Relaxed crystal structures

CaCuAl (Pbcm), relaxed in r2SCAN:
{"group": "Pbcm", "cell": {"a": 5.67, "b": 7.844, "c": 5.372}, "sites": [["Ca", "4d", 0.1349, 0.1031, 0.25], ["Cu", "4d", 0.3867, 0.4694, 0.25], ["Al", "4c", 0.6241, 0.25, 0]]}

CsCu6Ge2 (P4/mmm), relaxed in r2SCAN:
{"group": "P4/mmm", "cell": {"a": 4.076, "c": 10.218}, "sites": [["Cs", "1a", 0, 0, 0], ["Ge", "2h", 0.5, 0.5, 0.2398], ["Cu", "4i", 0, 0.5, 0.3616], ["Cu", "1b", 0, 0, 0.5], ["Cu", "1d", 0.5, 0.5, 0.5]]}

CsNi2Cu2As2 (R-3m), relaxed in r2SCAN:
{"group": "R-3m", "cell": {"a": 4.065, "c": 27.357}, "sites": [["Cs", "3a", 0, 0, 0], ["As", "6c", 0, 0, 0.2323], ["Ni", "6c", 0, 0, 0.146], ["Cu", "6c", 0, 0, 0.455]]}

CsRhCuAs2 (I-4m2), relaxed in r2SCAN:
{"group": "I-4m2", "cell": {"a": 4.119, "c": 14.358}, "sites": [["Cs", "2a", 0, 0, 0], ["Cu", "2c", 0, 0.5, 0.25], ["Rh", "2d", 0, 0.5, 0.75], ["As", "4e", 0, 0, 0.3379]]}

CsCu4As2 (R-3m), relaxed in r2SCAN:
{"group": "R-3m", "cell": {"a": 4.1, "c": 28.065}, "sites": [["Cs", "3a", 0, 0, 0], ["As", "6c", 0, 0, 0.2346], ["Cu", "6c", 0, 0, 0.1465], ["Cu", "6c", 0, 0, 0.4509]]}

CsCa2Cu9As5 (P-6m2), relaxed in r2SCAN:
{"group": "P-6m2", "cell": {"a": 4.12, "c": 20.809}, "sites": [["Cs", "1a", 0, 0, 0], ["As", "2i", "2/3", "1/3", 0.1322], ["Cu", "2h", "1/3", "2/3", 0.156], ["Cu", "2g", 0, 0, 0.1952], ["Cu", "2i", "2/3", "1/3", 0.2483], ["Cu", "2h", "1/3", "2/3", 0.2894], ["As", "2g", 0, 0, 0.3149], ["Ca", "2i", "2/3", "1/3", 0.4039], ["Cu", "1b", 0, 0, 0.5], ["As", "1d", "1/3", "2/3", 0.5]]}

CsCa2Cu9As5 (P-6m2), relaxed in PBEsol:
{"group": "P-6m2", "cell": {"a": 4.101, "c": 20.518}, "sites": [["Cs", "1a", 0, 0, 0], ["As", "2i", "2/3", "1/3", 0.1303], ["Cu", "2h", "1/3", "2/3", 0.1561], ["Cu", "2g", 0, 0, 0.194], ["Cu", "2i", "2/3", "1/3", 0.248], ["Cu", "2h", "1/3", "2/3", 0.289], ["As", "2g", 0, 0, 0.3149], ["Ca", "2i", "2/3", "1/3", 0.4035], ["Cu", "1b", 0, 0, 0.5], ["As", "1d", "1/3", "2/3", 0.5]]}

CsLaCu4As4 (P4/mmm), relaxed in r2SCAN:
{"group": "P4/mmm", "cell": {"a": 4.076, "c": 12.788}, "sites": [["Cs", "1a", 0, 0, 0], ["La", "1d", 0.5, 0.5, 0.5], ["Cu", "4i", 0, 0.5, 0.2849], ["As", "2h", 0.5, 0.5, 0.1843], ["As", "2g", 0, 0, 0.3967]]}

CsLaRh4As4 (P4/mmm), relaxed in r2SCAN:
{"group": "P4/mmm", "cell": {"a": 4.005, "c": 13.501}, "sites": [["Cs", "1a", 0, 0, 0], ["La", "1d", 0.5, 0.5, 0.5], ["Rh", "4i", 0, 0.5, 0.276], ["As", "2h", 0.5, 0.5, 0.174], ["As", "2g", 0, 0, 0.3805]]}
